Relaxed structures: Zn0.625Mg0.375S0.9375Te0.0625/Al0.1875Ga0.8125As on GaAs(110)

Each layer is strained to the substrate's lattice, and an alloy is one quasirandom cell.

A superlattice of the two layers (Al6As32Ga26Mg12S30Te2Zn20), relaxed in r2SCAN:
128
Lattice="7.9917 0 0 0 11.302 0 0 0 31.3499" pbc="T T T"
Zn 3.979 5.547 0.923
Zn 0.022 5.561 0.946
S 6.003 9.91 0.939
Zn 0.021 11.269 0.894
S 1.999 4.188 0.965
S 5.998 4.216 0.951
S 2.001 9.855 1.003
Zn 3.99 11.271 0.957
S 0.009 1.43 2.763
S 4.008 1.418 2.847
Zn 2.017 2.734 2.842
Zn 6.003 2.75 2.803
S 3.933 6.906 2.843
Zn 2.017 8.273 2.798
Mg 5.986 8.255 2.777
S 0.072 6.909 2.884
Mg 0.01 11.016 4.492
S 5.979 4.247 4.646
S 2.033 4.164 4.746
Zn 3.972 5.536 4.731
S 2.036 9.675 4.677
S 5.952 9.724 4.709
Zn 0.033 5.494 4.764
Mg 3.978 11.189 4.757
Te 0.027 1.332 6.655
S 3.936 1.328 6.748
Zn 2.123 2.832 6.696
Mg 5.802 2.891 6.668
S 0.002 6.848 6.707
S 3.999 6.855 6.7
Mg 1.998 8.291 6.699
Mg 5.997 8.307 6.692
S 2.027 4.174 8.623
Zn 0.032 5.488 8.625
Zn 3.973 5.521 8.64
S 5.966 9.852 8.621
S 5.98 4.252 8.671
S 2.019 9.798 8.67
Zn 0.014 11.118 8.726
Zn 3.976 11.228 8.652
S 0.006 1.405 10.484
S 4.008 1.402 10.5
Zn 2.016 2.724 10.489
Zn 6.002 2.744 10.474
S 0.074 6.906 10.518
S 3.931 6.916 10.516
Zn 2.019 8.284 10.476
Mg 5.983 8.265 10.479
Mg 0.007 11.022 12.248
S 5.979 4.234 12.315
S 2.029 9.675 12.349
S 2.029 4.147 12.394
Zn 0.036 5.463 12.4
Zn 3.969 5.495 12.379
S 5.95 9.728 12.403
Mg 3.97 11.184 12.439
Mg 5.773 2.907 14.348
S 3.914 1.34 14.428
Te 0.033 1.392 14.38
Zn 2.136 2.921 14.431
S 0.003 6.852 14.352
S 3.998 6.853 14.368
Mg 2.001 8.313 14.368
Mg 5.993 8.317 14.382
As 2.027 4.341 16.379
As 5.983 4.368 16.422
Al 0.007 5.699 16.381
Al 4.004 5.739 16.427
As 2.002 9.92 16.394
As 5.976 9.94 16.387
Ga 3.979 0.04 16.46
Al 0 11.276 16.565
As 0.005 7.188 18.346
As 3.997 1.538 18.388
As 7.99 1.536 18.429
Ga 1.999 2.95 18.39
Ga 5.994 2.96 18.405
As 3.99 7.19 18.397
Ga 2.005 8.606 18.433
Ga 5.983 8.602 18.416
Ga 3.998 0.112 20.389
Ga 7.99 0.131 20.422
As 1.995 4.353 20.396
As 5.995 4.352 20.414
Ga 3.996 5.758 20.382
Ga 7.99 5.773 20.357
As 1.993 10.015 20.425
As 5.999 10.008 20.415
As 3.996 1.53 22.387
As 7.991 1.534 22.415
Ga 1.997 2.942 22.396
Ga 5.993 2.944 22.41
As 0 7.174 22.376
As 3.995 7.172 22.386
Ga 1.999 8.588 22.407
Ga 5.991 8.587 22.399
Al 0.001 0.113 24.394
Ga 3.995 0.111 24.383
As 1.999 4.359 24.398
As 5.992 4.362 24.406
Al 0.001 5.765 24.38
Al 3.995 5.765 24.386
As 1.996 10.003 24.409
As 5.995 10.004 24.399
As 0.001 1.534 26.376
As 3.995 1.528 26.382
Ga 2 2.947 26.399
Ga 5.992 2.946 26.402
As 0 7.178 26.381
As 3.996 7.177 26.383
Ga 2 8.591 26.41
Ga 5.992 8.591 26.396
Ga 0.002 0.131 28.365
Ga 3.995 0.128 28.383
As 2.001 4.371 28.403
As 5.993 4.366 28.405
Ga -0.001 5.792 28.396
Ga 3.998 5.794 28.394
As 1.998 10.007 28.412
As 5.995 10.011 28.391
Ga 2.002 2.874 30.334
Ga 5.993 2.874 30.34
Ga 5.997 8.545 30.342
As 0.005 1.483 30.377
As 3.994 1.475 30.41
As 0 7.132 30.437
As 4 7.134 30.43
Ga 2 8.534 30.367
